Relaxed crystal structures

La5CuGe3 (P63/mcm), relaxed in r2SCAN:
{"group": "P6_3/mcm", "cell": {"a": 9.246, "c": 6.802}, "sites": [["La", "4d", "1/3", "2/3", 0], ["La", "6g", 0.2706, 0, 0.25], ["Ge", "6g", 0.621, 0, 0.25], ["Cu", "2b", 0, 0, 0]]}

La2CuZn4 (P4/nmm), relaxed in r2SCAN:
{"group": "P4/nmm", "origin": 2, "cell": {"a": 6.798, "c": 6.189}, "sites": [["La", "2a", 0.75, 0.25, 0], ["La", "2c", 0.25, 0.25, 0.8177], ["Cu", "2b", 0.75, 0.25, 0.5], ["Zn", "8j", 0.0675, 0.0675, 0.3279]]}

La5Ni8Cu4 (I-4m2), relaxed in r2SCAN:
{"group": "I-4m2", "cell": {"a": 5.096, "c": 22.353}, "sites": [["La", "4f", 0, 0.5, 0.0758], ["La", "4e", 0, 0, 0.3289], ["La", "2d", 0, 0.5, 0.75], ["Cu", "8i", 0.2568, 0, 0.4556], ["Ni", "8i", 0.2467, 0, 0.1265], ["Ni", "8i", 0.2527, 0, 0.7932]]}

Li2LaCu4 (I4/mmm), relaxed in r2SCAN:
{"group": "I4/mmm", "cell": {"a": 6.76, "c": 4.898}, "sites": [["La", "2a", 0, 0, 0], ["Li", "4d", 0, 0.5, 0.25], ["Cu", "8h", 0.3109, 0.3109, 0]]}

LaCu4Zn2 (I4/mmm), relaxed in r2SCAN:
{"group": "I4/mmm", "cell": {"a": 6.489, "c": 5.094}, "sites": [["La", "2a", 0, 0, 0], ["Zn", "4d", 0, 0.5, 0.25], ["Cu", "8h", 0.3111, 0.3111, 0]]}

LaCu4Ga2 (I4/mmm), relaxed in r2SCAN:
{"group": "I4/mmm", "cell": {"a": 6.474, "c": 5.206}, "sites": [["La", "2a", 0, 0, 0], ["Ga", "4d", 0, 0.5, 0.25], ["Cu", "8h", 0.3118, 0.3118, 0]]}

LaCu4Be2 (I4/mmm), relaxed in r2SCAN:
{"group": "I4/mmm", "cell": {"a": 6.298, "c": 4.903}, "sites": [["La", "2a", 0, 0, 0], ["Be", "4d", 0, 0.5, 0.25], ["Cu", "8h", 0.3059, 0.3059, 0]]}
